Relaxed structures from a DFT study of gaseous YMeCl2; name: dichloro(methyl)yttrium

They can include metastable forms and fragments. An ion may have rearranged or come apart. Learned potentials proposed many of the starting structures.

The neutral form of YMeCl2 (1 C, 2 Cl, 3 H and 1 Y atoms, singlet), relaxed in ωB97X-D3(BJ):
7
pbc="F F F"
Y 0.974 -0.288 -0.627
C -0.905 0.27 0.608
H -1.124 -0.447 1.409
H -1.803 0.305 -0.027
H -0.829 1.262 1.072
Cl 1.99 1.527 -1.929
Cl 1.697 -2.629 -0.505

The cation of YMeCl2 (1 C, 2 Cl, 3 H and 1 Y atoms, charge +1, doublet), relaxed in ωB97X-D3(BJ):
7
pbc="F F F"
Y 1.375 -0.078 -0.567
C -0.805 0.458 0.84
H -1.392 0.18 -0.036
H -0.702 1.516 1.075
H -0.648 -0.28 1.623
Cl 1.497 -2.408 -0.224
Cl 0.675 0.613 -2.71

The anion of YMeCl2 (1 C, 2 Cl, 3 H and 1 Y atoms, charge -1, doublet), relaxed in ωB97X-D3(BJ):
7
pbc="F F F"
Y 1.327 -0.126 -0.013
C -0.943 0.239 0.532
H -1.277 -0.429 1.339
H -1.617 0.076 -0.322
H -1.106 1.27 0.878
Cl 1.973 1.523 -1.805
Cl 1.644 -2.553 -0.61

The neutral form of YMeCl (1 C, 1 Cl, 3 H and 1 Y atoms, doublet), relaxed in ωB97X-D3(BJ):
6
pbc="F F F"
Y -1.184 0.596 -0.888
C 0.616 0.222 0.505
H 0.464 0.7 1.485
H 1.538 0.658 0.089
H 0.83 -0.836 0.7
Cl -2.265 -1.34 -1.89

The cation of YMeCl (1 C, 1 Cl, 3 H and 1 Y atoms, charge +1, singlet), relaxed in ωB97X-D3(BJ):
6
pbc="F F F"
Y -1.469 0.635 -0.322
C 0.536 0.106 0.519
H 0.837 0.744 1.364
H 1.327 0.182 -0.24
H 0.563 -0.933 0.876
Cl -1.795 -0.734 -2.197

The anion of YMeCl (1 C, 1 Cl, 3 H and 1 Y atoms, charge -1, singlet), relaxed in ωB97X-D3(BJ):
6
pbc="F F F"
Y -1.052 0.597 -1.003
C 0.669 0.159 0.536
H 0.44 0.692 1.476
H 1.594 0.611 0.136
H 0.904 -0.881 0.801
Cl -2.556 -1.177 -1.946
